Relaxed structures: TiGe2

In TiGe2, every Ti atom was replaced by V or Nb. Each began in the structure of TiGe2, and the atoms and the lattice relaxed within its symmetry.

TiGe2 (P6222), relaxed in vdW-DF3-opt1 (Quantum ESPRESSO):
{"group": "P6_222", "cell": {"a": 4.897, "c": 6.771}, "sites": [["Ge", "6i", 0.167, 0.3339, 0], ["Ti", "3c", 0, 0.5, "2/3"]]}

NbGe2 (P6222), relaxed in vdW-DF3-opt1 (Quantum ESPRESSO):
{"group": "P6_222", "cell": {"a": 4.964, "c": 6.763}, "sites": [["Ge", "6i", 0.1644, 0.3289, 0], ["Nb", "3c", 0, 0.5, "2/3"]]}

NbGe2 (P6222), relaxed in LDA (Quantum ESPRESSO):
{"group": "P6_222", "cell": {"a": 4.907, "c": 6.707}, "sites": [["Ge", "6i", 0.164, 0.328, 0], ["Nb", "3c", 0, 0.5, "2/3"]]}

NbGe2 (P6222), relaxed in HSE06 (our DFT code):
{"group": "P6_222", "cell": {"a": 4.958, "c": 6.75}, "sites": [["Ge", "6i", 0.1632, 0.3263, 0], ["Nb", "3c", 0, 0.5, "2/3"]]}

VGe2 (P6222), held on the lattice of TiGe2, spin-polarized, relaxed in r2SCAN (our DFT code):
{"group": "P6_222", "cell": {"a": 4.913, "c": 6.793}, "sites": [["Ge", "6i", 0.1669, 0.3338, 0], ["V", "3c", 0, 0.5, "2/3"]]}

VGe2 (P6222), held on the lattice of TiGe2, spin-polarized, relaxed in PBEsol (our DFT code):
{"group": "P6_222", "cell": {"a": 4.876, "c": 6.763}, "sites": [["Ge", "6i", 0.1666, 0.3332, 0], ["V", "3c", 0, 0.5, "2/3"]]}

VGe2 (P6222), held on the lattice of TiGe2, spin-polarized, relaxed in LDA (Quantum ESPRESSO):
{"group": "P6_222", "cell": {"a": 4.835, "c": 6.702}, "sites": [["Ge", "6i", 0.1669, 0.3338, 0], ["V", "3c", 0, 0.5, "2/3"]]}

VGe2 (P6222), held on the lattice of TiGe2, spin-polarized, relaxed in HSE06 (our DFT code) (doubtful):
{"group": "P6_222", "cell": {"a": 4.896, "c": 6.767}, "sites": [["Ge", "6i", 0.1661, 0.3321, 0], ["V", "3c", 0, 0.5, "2/3"]]}
